Relaxed structures from a DFT study of a free-standing (110) film of 3 cation layers cut from non-polar orthorhombic (Pbcn) Hf0.5Zr0.5O2; indexed on a 5.0 × 5.7 × 5.2 Å cell, Hf and Zr in alternate planes, bare

They can include metastable forms, forms that only their symmetry keeps from distorting, and reference structures, such as a clean host or a free molecule. Many lattices were held, and may come from another functional. Learned potentials proposed many of the starting structures, and made any amorphous part.

A film (6 Hf, 24 O and 6 Zr atoms), relaxed in r2SCAN+rVV10:
36
Lattice="5.2071 0 0 -0.0573 7.5441 0 0 0 23.8" pbc="T T F"
O 0.039 0.807 7.017
O 2.118 4.695 7.009
O 2.758 0.054 7.605
O 4.628 3.798 7.58
Zr 3.608 5.76 7.644
Hf 3.808 1.94 7.687
O 1.998 2.342 8.612
Hf 1.087 0.41 8.719
Zr 1.116 4.184 8.72
O 0.191 6.112 8.679
O 4.623 1.541 9.44
O 2.81 5.308 9.436
O 1.994 0.374 10.636
O 0.17 4.128 10.653
Zr 3.667 1.426 11.305
Hf 3.714 5.17 11.29
O 2.764 3.241 11.434
O 4.551 7.004 11.425
O 0.199 1.807 12.375
O 1.986 5.57 12.368
Hf 1.035 3.641 12.51
Zr 1.081 7.384 12.498
O 4.579 4.683 13.148
O 2.812 0.892 13.165
O 1.936 3.503 14.365
O 0.125 7.271 14.361
Hf 3.717 0.857 15.083
O 4.555 2.7 15.121
Zr 3.629 4.626 15.078
O 2.749 6.469 15.189
Hf 0.938 6.871 16.114
O 2.046 1.214 16.196
Zr 1.137 3.052 16.157
O 0.118 5.013 16.22
O 4.766 0.462 16.785
O 2.628 4.116 16.791
